Relaxed structures: CuPd(110) on Mo-ended MoC(0001) (tungsten carbide structure)

The metal film is strained to fit the substrate, and the learned potential PET-MAD placed it. DFT then relaxed the substrate's upper half and the film's two nearest planes, with the rest of the film rigid.

The strained film alone (24 Cu and 24 Pd atoms), relaxed in r2SCAN+rVV10:
48
Lattice="4.3589 2.5166 0 -7.2649 12.5832 0 0 0 26.3917" pbc="T T F"
Cu -3.223 10.625 14.549
Pd 0.989 1.715 14.553
Pd -1.614 3.097 14.55
Cu 3.103 3.083 14.554
Cu 0.622 4.255 14.55
Cu -2.196 5.598 14.551
Pd 0.039 6.759 14.555
Pd -2.633 8.113 14.556
Pd -5.336 9.256 14.55
Cu -0.399 9.27 14.56
Cu -5.657 11.799 14.553
Pd -3.55 13.173 14.553
Cu -0.315 2.415 16.642
Pd -0.79 4.936 16.628
Cu 1.39 6.191 16.644
Cu -1.284 7.45 16.645
Cu -3.957 8.703 16.649
Pd -1.78 9.962 16.625
Pd -7.09 12.483 16.624
Cu -2.246 12.483 16.642
Cu -4.911 13.742 16.644
Pd 1.865 3.673 16.685
Pd -3.461 6.19 16.674
Pd -4.427 11.227 16.69
Pd 1.027 1.802 18.766
Pd -1.637 3.06 18.766
Cu 3.207 3.06 18.766
Cu 0.543 4.318 18.766
Cu -2.121 5.577 18.766
Pd 0.059 6.835 18.766
Pd -2.605 8.094 18.766
Pd -5.269 9.352 18.766
Cu -0.426 9.352 18.766
Cu -3.09 10.61 18.766
Cu -5.753 11.868 18.766
Pd -3.574 13.127 18.766
Cu -0.305 2.431 20.863
Pd 1.875 3.689 20.863
Pd -0.789 4.948 20.863
Pd -3.453 6.206 20.863
Cu 1.39 6.206 20.863
Cu -1.273 7.464 20.863
Cu -3.937 8.723 20.863
Pd -1.758 9.981 20.863
Pd -4.422 11.239 20.863
Pd -7.085 12.498 20.863
Cu -2.242 12.498 20.863
Cu -4.906 13.756 20.863

The substrate's slab alone (30 C and 30 Mo atoms), relaxed in r2SCAN+rVV10:
60
Lattice="4.3589 2.5166 0 -7.2649 12.5832 0 0 0 26.3917" pbc="T T F"
C 1.454 0.84 5.5
C 0.001 3.357 5.5
C 2.907 3.357 5.5
C -1.452 5.873 5.5
C 1.454 5.873 5.5
C -2.905 8.39 5.5
C 0.001 8.39 5.5
C -4.358 10.907 5.5
C -1.452 10.907 5.5
C -2.905 13.423 5.5
Mo 0 0.001 6.581
Mo -1.453 2.518 6.581
Mo 1.453 2.518 6.581
Mo -2.906 5.034 6.581
Mo 0 5.034 6.581
Mo -4.359 7.551 6.581
Mo -1.453 7.551 6.581
Mo -5.812 10.068 6.581
Mo -2.906 10.068 6.581
Mo -4.359 12.584 6.581
C 1.453 0.839 8.069
C 0 3.356 8.069
C 2.906 3.356 8.069
C -1.453 5.872 8.069
C 1.453 5.872 8.069
C -2.906 8.389 8.069
C 0 8.389 8.069
C -4.359 10.905 8.069
C -1.453 10.905 8.069
C -2.906 13.422 8.069
Mo 0 0 9.434
Mo -1.453 2.517 9.434
Mo 1.453 2.517 9.434
Mo -2.906 5.034 9.434
Mo 0 5.034 9.434
Mo -4.359 7.55 9.434
Mo -1.453 7.55 9.434
Mo -5.812 10.067 9.434
Mo -2.906 10.067 9.434
Mo -4.359 12.584 9.434
C 1.453 0.839 10.896
C 0 3.356 10.896
C 2.906 3.356 10.896
C -1.453 5.872 10.896
C 1.453 5.872 10.896
C -2.906 8.389 10.896
C 0 8.389 10.896
C -4.359 10.906 10.896
C -1.453 10.906 10.896
C -2.906 13.422 10.896
Mo 1.452 2.516 12.217
Mo 4.358 2.516 12.217
Mo -0.001 5.033 12.217
Mo 2.905 5.033 12.217
Mo -1.454 7.55 12.217
Mo 1.452 7.55 12.217
Mo -2.907 10.066 12.217
Mo -0.001 10.066 12.217
Mo -4.36 12.583 12.217
Mo -1.454 12.583 12.217

The strained film alone (24 Cu and 24 Pd atoms), relaxed in r2SCAN+rVV10:
48
Lattice="4.3589 2.5166 0 -7.2649 12.5832 0 0 0 26.3917" pbc="T T F"
Pd 0.974 1.641 14.464
Cu 3.153 2.899 14.468
Cu 0.49 4.158 14.468
Cu -2.174 5.416 14.468
Pd 2.669 5.416 14.464
Pd 0.005 6.674 14.464
Pd -2.659 7.932 14.464
Cu -0.479 9.191 14.468
Cu -3.143 10.449 14.468
Cu -5.807 11.708 14.468
Pd -0.963 11.707 14.464
Pd -3.627 12.966 14.464
Cu -0.358 2.269 16.572
Pd 1.822 3.527 16.583
Pd -0.842 4.785 16.583
Cu 1.337 6.044 16.572
Cu -1.327 7.302 16.572
Cu -3.99 8.56 16.572
Pd 0.853 8.56 16.583
Pd -1.811 9.819 16.583
Pd -4.475 11.077 16.583
Cu -2.295 12.335 16.572
Cu -4.959 13.594 16.572
Pd -2.779 14.852 16.583
Pd 0.975 1.639 18.706
Cu 3.154 2.898 18.706
Cu 0.49 4.156 18.706
Cu -2.173 5.414 18.706
Pd 2.67 5.414 18.706
Pd 0.006 6.673 18.706
Pd -2.658 7.931 18.706
Cu -0.478 9.189 18.706
Cu -3.142 10.448 18.706
Cu -5.806 11.706 18.706
Pd -0.963 11.706 18.706
Pd -3.626 12.964 18.706
Cu -0.357 2.268 20.804
Pd 1.822 3.527 20.804
Pd -0.842 4.785 20.804
Cu 1.338 6.043 20.804
Cu -1.326 7.302 20.804
Cu -3.99 8.56 20.804
Pd 0.854 8.56 20.804
Pd -1.81 9.818 20.804
Pd -4.474 11.077 20.804
Cu -2.294 12.335 20.804
Cu -4.958 13.593 20.804
Pd -2.779 14.852 20.804
